Relaxed structures: Fm-3m KF(100) on Fddd Sc2S3(001)

8 cells of KF(100) on 3 of Sc2S3(001), with [01-1] along [100]; the film is strained by +4.3% and −1.0% in the plane and −0.4% along its normal. The learned potential PET-MAD placed the film on the substrate, for up to three pairs of terminations. DFT then relaxed up to 6 Å on each side of the interface, with the rest of the substrate held and the rest of the film rigid, and the same atoms of each slab alone.

The interface (56 F, 56 K, 72 S and 48 Sc atoms), relaxed in r2SCAN+rVV10:
232
Lattice="-4.2809 6.0181 0 -10.5499 -12.0362 0 0 0 51.84" pbc="T T F"
S -10.721 -7.605 6.546
S -12.572 -4.429 6.55
S -6.202 -4.429 6.55
S -8.631 -1.587 6.546
S -2.26 -1.587 6.546
S -4.112 1.589 6.55
Sc -12.691 -9.023 6.81
Sc -10.602 -3.004 6.81
Sc -4.231 -3.004 6.81
Sc -9.508 -9.026 8.286
Sc -11.646 -6.016 8.322
Sc -5.276 -6.016 8.322
Sc -7.418 -3.007 8.286
Sc -3.186 0.002 8.322
Sc -5.329 3.011 8.286
S -13.748 -7.52 8.416
S -7.378 -7.52 8.416
S -9.549 -4.514 8.415
S -5.288 -1.502 8.416
S -7.459 1.504 8.415
S -1.088 1.504 8.415
S -10.591 -7.589 10.151
S -12.699 -4.445 10.15
S -6.329 -4.445 10.15
S -8.501 -1.571 10.151
S -2.131 -1.571 10.151
S -4.239 1.573 10.15
Sc -10.601 -3.009 10.266
Sc -4.231 -3.009 10.266
Sc -2.141 3.01 10.266
Sc -9.505 -9.027 12.028
Sc -7.415 -3.009 12.028
Sc -5.326 3.009 12.028
S -11.62 -10.465 12.086
S -7.39 -7.589 12.086
S -9.531 -4.447 12.086
S -5.3 -1.571 12.086
S -7.441 1.571 12.086
S -3.211 4.447 12.086
Sc -8.46 -6.018 13.82
Sc -6.371 0 13.82
Sc 0 0 13.82
S -10.542 -7.57 13.873
S -12.749 -4.467 13.873
S -6.379 -4.466 13.873
Sc -10.601 -3.009 13.926
Sc -4.23 -3.009 13.926
S -8.452 -1.552 13.873
S -2.082 -1.552 13.873
S -4.289 1.552 13.873
Sc -2.14 3.009 13.926
S -11.557 -10.554 15.659
Sc -9.505 -9.027 15.718
S -7.453 -7.501 15.659
S -9.468 -4.535 15.659
Sc -7.415 -3.009 15.718
S -5.363 -1.483 15.659
S -7.378 1.483 15.659
Sc -5.326 3.009 15.718
S -3.273 4.535 15.659
Sc -8.46 -6.018 17.541
Sc -6.371 0 17.541
Sc 0 0 17.541
S -10.512 -7.545 17.599
S -12.778 -4.492 17.599
S -6.408 -4.492 17.599
S -8.423 -1.527 17.599
S -2.052 -1.526 17.599
S -4.318 1.527 17.599
Sc -11.646 -6.018 19.333
Sc -5.275 -6.018 19.333
Sc -3.185 0 19.333
Sc -9.505 -9.027 19.439
S -7.423 -7.476 19.386
S -9.497 -4.561 19.386
Sc -7.415 -3.009 19.439
S -5.334 -1.457 19.386
S -7.407 1.457 19.386
S -1.037 1.457 19.386
Sc -5.326 3.009 19.439
S -3.244 4.561 19.386
S -10.575 -7.456 21.173
Sc -8.46 -6.018 21.231
S -12.716 -4.58 21.173
S -6.345 -4.58 21.173
S -8.486 -1.438 21.173
S -2.115 -1.438 21.173
Sc -6.371 0 21.231
Sc 0 0 21.231
S -4.255 1.438 21.173
Sc -11.635 -6.004 23.029
Sc -5.285 -6.029 23.029
Sc -3.185 0.001 22.999
S -13.733 -7.452 23.062
S -7.382 -7.454 23.134
S -9.536 -4.581 23.134
S -5.281 -1.446 23.057
S -7.468 1.437 23.062
S -1.089 1.449 23.056
Sc -4.217 -2.995 24.847
Sc -2.152 3.001 24.847
S -10.617 -7.514 24.916
S -12.706 -4.531 24.912
S -6.305 -4.515 24.912
S -8.495 -1.479 24.916
S -2.146 -1.475 24.86
Sc -6.355 0.004 24.897
Sc -0.017 0.001 24.896
S -4.224 1.48 24.858
Sc -8.461 -6.018 25.004
Sc -10.598 -3.006 24.961
Sc -11.738 -6.073 26.607
S -5.217 -1.464 26.622
Sc -3.186 0.005 26.567
Sc -9.47 0.071 26.607
S -7.407 1.548 26.582
S -1.153 1.471 26.622
S -3.244 4.476 26.582
S -7.234 -7.434 26.728
S -9.683 -4.6 26.728
F -12.007 -6.229 28.583
F -3.192 0.014 28.619
F -9.232 0.271 28.582
K -3.803 -2.692 29.234
K -0.43 -0.294 29.228
K -5.942 0.334 29.226
K -2.591 2.716 29.231
K -9.767 -7.126 29.493
K -7.2 -4.84 29.462
K -12.115 -3.808 29.463
K -9.125 -2.136 29.493
F -5.336 3.03 29.571
F -10.53 -9.719 29.693
F -6.423 -2.258 29.693
F -7.284 -7.39 29.889
F -9.682 -4.572 29.889
F -3.71 -2.605 32.025
F -0.545 -0.354 32.023
F -5.856 0.412 32.023
F -2.69 2.664 32.025
K -3.2 0.029 32.122
K -5.34 3.038 32.09
K -10.574 -9.748 32.179
F -10.113 -7.131 32.184
K -12.693 -6.718 32.168
F -6.843 -4.841 32.18
F -12.233 -4.144 32.18
K -6.377 -2.229 32.179
F -9.001 -1.808 32.184
K -8.543 0.764 32.169
K -7.401 -7.484 32.291
K -9.553 -4.488 32.291
F -10.579 -9.749 34.793
F -7.406 -7.492 34.793
K -10.063 -7.116 34.793
F -12.72 -6.74 34.793
K -6.89 -4.859 34.793
F -9.547 -4.483 34.793
K -12.203 -4.107 34.793
K -3.718 -2.602 34.793
F -6.374 -2.226 34.793
K -9.031 -1.85 34.793
K -0.545 -0.346 34.793
F -3.202 0.031 34.793
K -5.858 0.407 34.793
F -8.515 0.783 34.793
K -2.686 2.663 34.793
F -5.342 3.039 34.793
K -10.579 -9.749 37.421
K -7.406 -7.492 37.421
F -10.063 -7.116 37.421
K -12.72 -6.74 37.421
F -6.89 -4.859 37.421
K -9.547 -4.483 37.421
F -12.203 -4.107 37.421
F -3.718 -2.602 37.421
K -6.374 -2.226 37.421
F -9.031 -1.85 37.421
F -0.545 -0.346 37.421
K -3.202 0.031 37.421
F -5.858 0.407 37.421
K -8.515 0.783 37.421
F -2.686 2.663 37.421
K -5.342 3.039 37.421
F -10.579 -9.749 40.048
F -7.406 -7.492 40.048
K -10.063 -7.116 40.048
F -12.72 -6.74 40.048
K -6.89 -4.859 40.048
F -9.547 -4.483 40.048
K -12.203 -4.107 40.048
K -3.718 -2.602 40.048
F -6.374 -2.226 40.048
K -9.031 -1.85 40.048
K -0.545 -0.346 40.048
F -3.202 0.031 40.048
K -5.858 0.407 40.048
F -8.515 0.783 40.048
K -2.686 2.663 40.048
F -5.342 3.039 40.048
K -10.569 -9.741 42.679
K -7.396 -7.484 42.679
F -10.065 -7.113 42.691
K -12.71 -6.732 42.679
F -6.892 -4.857 42.691
K -9.537 -4.475 42.679
F -12.205 -4.104 42.691
F -3.72 -2.6 42.691
K -6.364 -2.218 42.679
F -9.033 -1.848 42.691
F -0.547 -0.343 42.691
K -3.192 0.039 42.679
F -5.86 0.409 42.691
K -8.505 0.791 42.679
F -2.688 2.666 42.691
K -5.332 3.048 42.679
F -10.581 -9.75 45.287
F -7.408 -7.494 45.287
K -10.063 -7.115 45.308
F -12.721 -6.741 45.287
K -6.89 -4.859 45.308
F -9.549 -4.485 45.287
K -12.203 -4.106 45.308
K -3.718 -2.602 45.308
F -6.376 -2.228 45.287
K -9.031 -1.85 45.308
K -0.545 -0.345 45.308
F -3.204 0.029 45.287
K -5.858 0.407 45.308
F -8.517 0.781 45.287
K -2.686 2.664 45.308
F -5.344 3.038 45.287

The strained slab of Fm-3m KF(100) alone (56 F and 56 K atoms), relaxed in r2SCAN+rVV10:
112
Lattice="-4.2809 6.0181 0 -10.5499 -12.0362 0 0 0 28.8" pbc="T T F"
F -10.578 -9.747 6.531
F -7.405 -7.49 6.531
K -10.06 -7.114 6.513
F -12.718 -6.738 6.531
K -6.888 -4.857 6.513
F -9.545 -4.481 6.531
K -12.201 -4.105 6.513
K -3.715 -2.6 6.513
F -6.373 -2.225 6.531
K -9.028 -1.848 6.513
K -0.543 -0.344 6.513
F -3.2 0.032 6.531
K -5.856 0.409 6.513
F -8.513 0.784 6.531
K -2.683 2.666 6.513
F -5.341 3.041 6.531
K -10.576 -9.747 9.146
K -7.404 -7.49 9.146
F -10.062 -7.114 9.136
K -12.717 -6.738 9.146
F -6.889 -4.857 9.136
K -9.544 -4.481 9.146
F -12.202 -4.105 9.136
F -3.716 -2.6 9.136
K -6.372 -2.224 9.146
F -9.03 -1.848 9.136
F -0.544 -0.344 9.136
K -3.199 0.032 9.146
F -5.857 0.409 9.136
K -8.512 0.785 9.146
F -2.684 2.665 9.136
K -5.339 3.041 9.146
F -10.576 -9.747 11.773
F -7.403 -7.491 11.773
K -10.06 -7.114 11.773
F -12.716 -6.738 11.773
K -6.887 -4.858 11.773
F -9.544 -4.482 11.773
K -12.2 -4.105 11.773
K -3.715 -2.601 11.773
F -6.371 -2.225 11.773
K -9.028 -1.849 11.773
K -0.542 -0.344 11.773
F -3.199 0.032 11.773
K -5.855 0.408 11.773
F -8.512 0.784 11.773
K -2.683 2.665 11.773
F -5.339 3.041 11.773
K -10.576 -9.747 14.4
K -7.403 -7.491 14.4
F -10.06 -7.114 14.4
K -12.716 -6.738 14.4
F -6.887 -4.858 14.4
K -9.544 -4.482 14.4
F -12.2 -4.105 14.4
F -3.715 -2.601 14.4
K -6.371 -2.225 14.4
F -9.028 -1.849 14.4
F -0.542 -0.344 14.4
K -3.199 0.032 14.4
F -5.855 0.408 14.4
K -8.512 0.784 14.4
F -2.683 2.665 14.4
K -5.339 3.041 14.4
F -10.576 -9.747 17.028
F -7.403 -7.491 17.028
K -10.06 -7.114 17.028
F -12.716 -6.738 17.028
K -6.887 -4.858 17.028
F -9.544 -4.482 17.028
K -12.2 -4.105 17.028
K -3.715 -2.601 17.028
F -6.371 -2.225 17.028
K -9.028 -1.849 17.028
K -0.542 -0.344 17.028
F -3.199 0.032 17.028
K -5.855 0.408 17.028
F -8.512 0.784 17.028
K -2.683 2.665 17.028
F -5.339 3.041 17.028
K -10.566 -9.739 19.658
K -7.394 -7.482 19.658
F -10.062 -7.112 19.671
K -12.706 -6.73 19.658
F -6.889 -4.855 19.671
K -9.534 -4.473 19.658
F -12.202 -4.103 19.671
F -3.717 -2.598 19.671
K -6.361 -2.217 19.658
F -9.03 -1.846 19.671
F -0.544 -0.341 19.671
K -3.189 0.04 19.658
F -5.857 0.411 19.671
K -8.502 0.793 19.658
F -2.685 2.668 19.671
K -5.329 3.049 19.658
F -10.578 -9.749 22.266
F -7.405 -7.492 22.266
K -10.06 -7.114 22.287
F -12.718 -6.74 22.266
K -6.887 -4.857 22.287
F -9.546 -4.483 22.266
K -12.2 -4.105 22.287
K -3.715 -2.6 22.287
F -6.373 -2.226 22.266
K -9.028 -1.848 22.287
K -0.542 -0.343 22.287
F -3.201 0.031 22.266
K -5.855 0.409 22.287
F -8.514 0.783 22.266
K -2.682 2.666 22.287
F -5.341 3.04 22.266
